Relaxed crystal structures

AgMg(SO4)2 (C2/m), relaxed in r2SCAN:
{"group": "C2/m", "cell": {"a": 8.132, "b": 5.292, "c": 6.859, "beta": 93.73}, "sites": [["Ag", "2a", 0, 0, 0], ["Mg", "2c", 0, 0, 0.5], ["S", "4i", 0.345, 0, 0.2661], ["O", "4i", 0.2334, 0, 0.423], ["O", "4i", 0.2567, 0, 0.0695], ["O", "8j", 0.0484, 0.2713, 0.72]]}

Ag2FeO4 (Pnma), relaxed in r2SCAN:
{"group": "Pnma", "cell": {"a": 9.854, "b": 6.884, "c": 5.452}, "sites": [["Ag", "4a", 0, 0, 0], ["Ag", "4c", 0.1395, 0.25, 0.5057], ["Fe", "4c", 0.3192, 0.25, 1.019], ["O", "4c", 0.1503, 0.25, 0.0691], ["O", "4c", 0.3562, 0.25, 0.7225], ["O", "8d", 0.3844, 0.4454, 0.1543]]}

Ba2AgTeO6 (I4/m), relaxed in r2SCAN:
{"group": "I4/m", "cell": {"a": 5.742, "c": 8.957}, "sites": [["Ba", "4d", 0, 0.5, 0.25], ["Ag", "2a", 0, 0, 0], ["Te", "2b", 0, 0, 0.5], ["O", "8h", 0.3099, 0.2186, 0], ["O", "4e", 0, 0, 0.2859]]}

AgAs2O6 (C2/m), relaxed in r2SCAN:
{"group": "C2/m", "cell": {"a": 4.926, "b": 8.304, "c": 4.892, "beta": 97.07}, "sites": [["Ag", "2a", 0, 0, 0], ["As", "4h", 0, 0.336, 0.5], ["O", "4i", 0.5962, 0, 0.288], ["O", "8j", 0.1635, 0.187, 0.2916]]}

AgAs2O6 (C2/m), relaxed in HSE06:
{"group": "C2/m", "cell": {"a": 4.914, "b": 8.251, "c": 4.928, "beta": 97.88}, "sites": [["Ag", "2a", 0, 0, 0], ["As", "4h", 0, 0.3355, 0.5], ["O", "4i", 0.5925, 0, 0.2908], ["O", "8j", 0.1608, 0.1865, 0.2943]]}

Ag2RuTaO6 (R-3), relaxed in r2SCAN:
{"group": "R-3", "cell": {"a": 5.453, "c": 13.552}, "sites": [["Ag", "6c", 0, 0, 0.2497], ["Ru", "3a", 0, 0, 0], ["Ta", "3b", 0, 0, 0.5], ["O", "18f", 0.0037, 0.442, 0.7492]]}

Ag2RuTaO6 (C2/c), relaxed in r2SCAN:
{"group": "C2/c", "cell": {"a": 5.338, "b": 9.048, "c": 11.14, "beta": 90.31}, "sites": [["Ag", "8f", 0.0068, 0.2117, 0.0446], ["Ru", "4e", 0, 0.8881, 0.25], ["Ta", "4e", 0, 0.5482, 0.25], ["O", "8f", 0.1055, 0.2789, 0.6481], ["O", "8f", 0.1838, 0.0304, 0.1534], ["O", "8f", 0.1918, 0.4064, 0.1542]]}

AgAs2O6 (C2/c), relaxed in r2SCAN:
{"group": "C2/c", "cell": {"a": 4.828, "b": 8.474, "c": 9.738, "beta": 93.12}, "sites": [["Ag", "4a", 0, 0, 0], ["As", "4e", 0, 0.3636, 0.25], ["As", "4e", 0, 0.6985, 0.25], ["O", "8f", 0.3632, 0.03, 0.146], ["O", "8f", 0.7993, 0.2208, 0.148], ["O", "8f", 0.8025, 0.8432, 0.1421]]}

AgAs2O6 (P3112), relaxed in r2SCAN:
{"group": "P3_112", "cell": {"a": 4.859, "c": 14.587}, "sites": [["Ag", "3a", 0.9781, 0.0219, "1/3"], ["As", "3b", 0.373, 0.627, "5/6"], ["As", "3b", 0.7098, 0.2902, "5/6"], ["O", "6c", 0.4205, 0.9594, 0.7653], ["O", "6c", 0.0397, 0.3317, 0.7615], ["O", "6c", 0.6646, 0.5839, 0.7639]]}
